Relaxed structures: Ibam SiSe2(010) on F-43m CdS(100)

1 cell of SiSe2(010) on 2 of CdS(100), with [100] along [001]; the film is strained by +0.2% and −2.4% in the plane and +2.4% along its normal. The learned potential PET-MAD placed the film on the substrate, for up to three pairs of terminations. DFT then relaxed up to 6 Å on each side of the interface, with the rest of the substrate held and the rest of the film rigid, and the same atoms of each slab alone.

The interface (16 Cd, 16 S, 16 Se and 8 Si atoms), relaxed in r2SCAN+rVV10:
56
Lattice="4.1451 4.1451 0 -4.1451 4.1451 0 0 0 53.76" pbc="T T F"
Cd 0.002 8.282 6.525
S -1.817 4.143 6.726
S 1.823 4.144 6.729
Cd -2.072 2.071 8.219
Cd -2.072 6.214 8.216
S 0.001 2.061 9.702
S 0 6.23 9.701
Cd 0 0 11.151
Cd 0 4.145 11.151
S -2.072 4.145 12.617
S 2.072 4.145 12.617
Cd -2.072 2.072 14.082
Cd 2.073 2.073 14.082
S 0 2.072 15.548
S 0 6.218 15.548
Cd 0 0 17.013
Cd 0 4.145 17.013
S -2.072 4.145 18.479
S 2.072 4.145 18.479
Cd -2.072 2.072 19.944
Cd 2.072 2.072 19.944
S 0 2.072 21.41
S 0 6.218 21.41
Cd 0 0 22.875
Cd 0 4.145 22.875
S 2.058 4.138 24.335
S -2.057 4.161 24.335
Cd -2.068 2.077 25.783
Cd 2.076 2.077 25.829
S -0.016 1.808 27.299
S 0.024 6.5 27.295
Cd 0.004 4.154 27.58
Se 1.969 4.075 29.989
Se -1.941 4.263 30.002
Si 2.091 2.1 31.143
Si 0.018 4.173 31.202
Se 0.172 2.226 32.378
Se -0.13 6.125 32.37
Se -2.203 4.046 34.862
Se 2.234 4.319 34.862
Si 0.016 0.036 36.082
Si -2.058 2.109 36.068
Se -0.134 1.972 37.291
Se 0.162 6.392 37.288
Se 1.942 4.046 39.797
Se -1.911 4.319 39.797
Si 2.087 2.109 41.003
Si 0.016 4.182 41.017
Se 0.162 2.247 42.222
Se -0.134 6.117 42.225
Se -2.203 4.028 44.774
Se 2.237 4.323 44.762
Si 0.012 0.024 45.985
Si -2.06 2.099 45.986
Se -0.147 1.938 47.215
Se 0.167 6.399 47.208

The strained slab of Ibam SiSe2(010) alone (16 Se and 8 Si atoms), relaxed in r2SCAN+rVV10:
24
Lattice="4.1451 4.1451 0 -4.1451 4.1451 0 0 0 30.72" pbc="T T F"
Se 1.924 4.017 6.685
Se -1.901 4.337 6.697
Si 2.09 2.108 7.921
Si 0.016 4.18 7.92
Se 0.167 2.259 9.142
Se -0.125 6.108 9.133
Se -2.202 4.053 11.683
Se 2.236 4.326 11.683
Si 0.017 0.043 12.903
Si -2.057 2.116 12.889
Se -0.133 1.979 14.111
Se 0.163 6.399 14.108
Se 1.943 4.053 16.618
Se -1.91 4.326 16.618
Si 2.089 2.116 17.823
Si 0.017 4.189 17.837
Se 0.163 2.254 19.043
Se -0.133 6.124 19.046
Se -2.202 4.035 21.595
Se 2.238 4.33 21.583
Si 0.013 0.031 22.806
Si -2.058 2.106 22.807
Se -0.146 1.945 24.036
Se 0.168 6.406 24.029

The interface (16 Cd, 16 S, 16 Se and 8 Si atoms), relaxed in r2SCAN+rVV10:
56
Lattice="4.1451 4.1451 0 -4.1451 4.1451 0 0 0 56" pbc="T T F"
S 1.972 4.136 6.689
Cd 2.097 2.537 8.448
Cd 2.101 5.748 8.436
S 0.016 6.221 9.848
S 0.008 2.068 9.851
Cd -4.126 4.144 11.325
Cd -0.021 4.146 11.319
S -2.072 4.145 12.778
S 2.072 4.145 12.778
Cd -2.072 2.072 14.243
Cd 2.073 2.073 14.243
S 0 2.072 15.709
S 0 6.218 15.709
Cd 0 0 17.174
Cd 0 4.145 17.174
S -2.072 4.145 18.64
S 2.072 4.145 18.64
Cd -2.072 2.072 20.105
Cd 2.072 2.072 20.105
S 0 2.072 21.571
S 0 6.218 21.571
Cd 0 0 23.036
Cd 0 4.145 23.036
S -2.072 4.145 24.502
S 2.072 4.145 24.502
Cd 2.06 2.075 25.932
Cd 2.083 6.197 25.993
S 0.035 2.142 27.436
S -0.034 6.353 27.408
Cd -0.432 4.356 28.778
Cd -3.804 4.326 28.943
S -2.021 3.465 30.307
Se -0.361 1.097 31.852
Se -0.079 5.535 32.18
Si 1.941 5.506 33.219
Si -0.079 7.558 33.225
Se -2.258 3.327 34.379
Se 2.186 3.636 34.506
Se 0.115 1.535 36.933
Se -0.177 5.407 36.933
Si -0.032 3.469 38.138
Si -2.103 5.542 38.152
Se 1.892 3.332 39.361
Se -1.957 3.607 39.358
Se -0.177 1.261 41.867
Se 0.115 5.68 41.868
Si 2.042 5.542 43.087
Si -0.032 7.614 43.073
Se -2.253 3.332 44.296
Se 2.188 3.607 44.293
Se 0.117 1.538 46.833
Se -0.177 5.389 46.844
Si -0.034 3.459 48.056
Si -2.107 5.53 48.056
Se 1.879 3.299 49.285
Se -1.952 3.615 49.279
